Relaxed point defects in AlSbO4 (I41md)

Each is one defect in a periodic cell, named by the atoms that it adds and removes. Nearby atoms may have rearranged, and its site needn't be the most stable one. Unless it was free, the lattice is the bulk crystal's, which may come from another functional.

One interstitial H atom (Al42HO168Sb42, charge +1), loosely relaxed in r2SCAN+rVV10:
253
Lattice="-12.8009 0 5.9466 -6.4004 -12.8009 0 3.2002 3.2002 14.8665" pbc="T T T"
O -5.191 -6.407 1.497
O -1.205 -0.02 1.48
Al -6.397 -9.522 1.565
Sb -3.205 -6.406 1.586
O -4.474 -3.198 1.578
O -1.926 -3.208 1.575
Sb -3.2 -0.014 1.59
O -6.414 -10.811 2.978
Al -9.6 -9.601 2.996
O -6.402 -8.365 3.009
O -6.403 -4.407 2.984
Al -3.2 -3.207 2.99
O -6.397 -1.977 2.985
O -9.584 -11.529 3.056
O -9.6 -7.676 3.057
Sb -6.404 -6.38 3.078
O -3.206 -5.132 3.062
O -3.195 -1.279 3.067
Sb -6.4 0 3.073
Sb 0.005 -0.003 3.071
O -10.82 -9.607 4.471
O -8.383 -9.601 4.471
O -4.427 -9.609 4.473
O -11.532 -6.413 4.547
Al -9.604 -6.406 4.477
Al -3.206 -6.406 4.474
O -10.821 -3.208 4.473
O -8.383 -3.199 4.473
O -4.419 -3.2 4.47
O -1.982 -3.203 4.47
Al -9.59 -0.005 4.478
O -5.122 0.004 4.548
Al -3.197 -0.001 4.478
O -1.271 0.001 4.547
Sb -12.802 -9.61 4.558
Sb -6.405 -9.606 4.575
O -7.679 -6.398 4.552
O -5.131 -6.396 4.553
Sb -6.399 -3.194 4.563
O -7.671 -0.001 4.554
O -16.005 -11.585 5.961
O -9.598 -11.583 5.957
O -12.81 -10.879 6.039
O -6.404 -10.88 6.047
Sb -9.603 -9.603 6.049
O -12.813 -8.34 6.038
O -6.404 -8.327 6.044
O -16.019 -7.63 5.957
O -9.604 -7.623 5.958
O -3.209 -7.623 5.956
Al -12.805 -6.422 5.963
Al -6.405 -6.399 5.965
O -9.606 -5.19 5.959
O -3.203 -5.184 5.954
O -12.805 -4.506 6.038
O -6.404 -4.473 6.037
Sb -9.599 -3.211 6.048
Sb -3.2 -3.201 6.045
O -12.787 -1.996 6.042
O -6.401 -1.923 6.041
O -9.606 -1.224 5.959
O -3.198 -1.218 5.958
Al -12.751 -0.188 5.962
Al -6.395 -0.002 5.963
Al 0 -0.004 5.966
Sb -15.989 -9.605 6.05
O -14.026 -6.414 7.446
O -11.588 -6.413 7.446
O -7.623 -6.402 7.446
O -5.189 -6.401 7.446
Al -6.4 -3.201 7.449
O -11.581 0 7.43
O -7.614 -0.002 7.446
O -5.18 0.001 7.446
O -1.217 -0.002 7.448
O -17.302 -9.632 7.505
O -14.736 -9.607 7.535
Al -12.801 -9.608 7.453
O -10.878 -9.604 7.525
O -8.327 -9.6 7.527
Al -6.402 -9.602 7.457
O -4.477 -9.605 7.525
Sb -9.605 -6.406 7.534
Sb -3.208 -6.401 7.525
Al -12.799 -3.242 7.458
O -10.875 -3.213 7.525
O -8.326 -3.201 7.527
O -4.476 -3.199 7.522
O -1.927 -3.199 7.524
Sb -9.589 -0.009 7.534
Sb -3.198 0 7.532
O -12.804 -10.823 8.934
O -6.398 -10.819 8.939
Al -16.012 -9.611 8.942
Al -9.602 -9.6 8.938
O -12.807 -8.391 8.932
O -6.398 -8.384 8.939
O -12.805 -4.43 8.938
O -6.401 -4.419 8.934
Al -9.602 -3.207 8.936
Al -3.203 -3.197 8.93
O -12.799 -1.988 8.924
O -6.402 -1.984 8.933
O -16.011 -11.532 9.008
O -16.021 -7.687 9.005
O -9.603 -7.678 9.014
O -3.206 -7.679 9.005
Sb -12.804 -6.412 9.021
Sb -6.405 -6.401 9.019
O -9.604 -5.13 9.011
O -3.204 -5.125 9.003
O -9.606 -1.279 9.012
O -3.201 -1.271 9.014
Sb -6.394 -0.002 9.023
Sb 0.001 -0.003 9.021
O -3.198 1.278 9.01
O -14.788 -9.606 10.42
O -10.819 -9.601 10.422
O -8.38 -9.595 10.425
O -4.414 -9.599 10.429
Al -9.606 -6.401 10.42
Al -3.208 -6.405 10.399
O -10.821 -3.203 10.418
O -8.385 -3.203 10.42
O -4.422 -3.19 10.415
O -1.986 -3.191 10.416
Al -9.599 -0.003 10.424
Al -3.199 0.012 10.419
Sb -12.804 -9.605 10.508
Sb -6.4 -9.601 10.51
O -14.084 -6.409 10.494
O -11.531 -6.406 10.5
O -7.678 -6.406 10.5
O -5.127 -6.402 10.499
Sb -12.802 -3.203 10.508
Sb -6.405 -3.202 10.506
O -11.527 0.003 10.496
O -7.675 -0.002 10.496
O -5.123 0.003 10.502
O -1.274 0.001 10.501
O -9.602 -7.615 11.907
O -3.214 -7.609 11.921
Al -12.81 -6.403 11.906
Al -6.405 -6.402 11.9
O -9.604 -5.183 11.905
O -3.203 -5.152 11.86
O -9.603 -1.219 11.906
O -3.2 -1.197 11.908
Al -6.402 0.002 11.909
Al 0.001 -0.004 11.909
O -9.602 1.215 11.906
O -3.194 1.228 11.908
O -12.802 -10.876 11.988
Sb -16.002 -9.604 11.995
Sb -9.599 -9.594 11.995
O -12.805 -8.328 11.985
O -6.379 -8.327 11.996
O -12.806 -4.478 11.985
O -6.399 -4.476 11.988
Sb -9.605 -3.2 11.993
Sb -3.205 -3.162 11.982
O -12.801 -1.927 11.984
O -6.398 -1.924 11.983
O -0.004 -1.932 11.987
O 0.006 1.924 11.989
Al -12.804 -9.6 13.395
Al -6.398 -9.609 13.393
O -14.027 -6.405 13.39
O -11.595 -6.403 13.393
O -7.626 -6.407 13.386
O -5.181 -6.39 13.408
Sb -3.21 -6.313 13.418
Al -12.804 -3.202 13.396
Al -6.406 -3.19 13.39
O -11.583 -0.002 13.394
O -7.619 -0.001 13.394
O -5.182 0.004 13.394
O -1.217 0.002 13.394
O 1.222 -0.007 13.395
O -14.728 -9.603 13.474
O -10.874 -9.597 13.473
O -8.317 -9.583 13.479
O -4.453 -9.632 13.496
Sb -9.621 -6.398 13.476
O -10.879 -3.206 13.472
O -8.329 -3.201 13.47
O -4.474 -3.212 13.469
O -1.936 -3.212 13.467
Sb -9.602 -0.001 13.48
Sb -3.202 0.018 13.484
Al -16.003 -9.603 14.881
Al -9.602 -9.594 14.881
O -12.804 -8.384 14.882
O -6.295 -8.358 14.887
O -12.809 -4.423 14.881
O -6.406 -4.403 14.876
Al -9.605 -3.2 14.88
Al -3.203 -3.18 14.882
O -12.8 -1.986 14.882
O -6.398 -1.978 14.878
O -0.007 -1.992 14.876
O -6.402 1.985 14.882
O 0 1.985 14.877
H -4.337 -7.884 15.012
O -9.599 -7.671 14.956
O -3.361 -7.707 14.959
Sb -12.816 -6.403 14.965
Sb -6.452 -6.36 14.968
O -9.598 -5.129 14.958
O -3.193 -5.138 14.962
O -9.601 -1.277 14.958
O -3.2 -1.264 14.956
Sb -6.403 0.005 14.967
Sb -0.002 -0.009 14.965
O -9.6 1.275 14.961
O -3.196 1.285 14.964
O -14.786 -9.595 16.374
O -10.816 -9.597 16.367
O -8.375 -9.585 16.358
O -14.09 -6.41 16.448
O -11.538 -6.405 16.441
Al -9.62 -6.404 16.368
O -5.127 -6.392 16.422
O -10.824 -3.213 16.365
O -8.384 -3.209 16.365
O -4.42 -3.207 16.363
O -11.525 -0.003 16.448
Al -9.601 -0.001 16.365
O -7.675 -0.002 16.447
O -5.127 0.002 16.445
Al -3.201 0.008 16.369
Sb -12.799 -9.6 16.455
O -7.688 -6.406 16.458
Sb -12.806 -3.206 16.453
Sb -6.404 -3.186 16.456
O -9.608 -7.622 17.85
O -9.602 -1.238 17.835
Sb -15.998 -9.609 17.944
O -12.81 -8.33 17.938
Al -12.811 -6.41 17.85
O -9.61 -5.195 17.852
O -12.821 -4.487 17.934
Sb -9.607 -3.22 17.935
O -6.402 -1.923 17.938
Al -6.4 0.002 17.857
O -9.596 1.207 17.866
O -6.403 1.926 17.934
O -11.598 -6.406 19.334
Al -12.806 -3.208 19.34
O -14.723 -9.603 19.434
O -14.052 -6.441 19.361
O -10.881 -3.214 19.415
Sb -9.599 -0.053 19.413
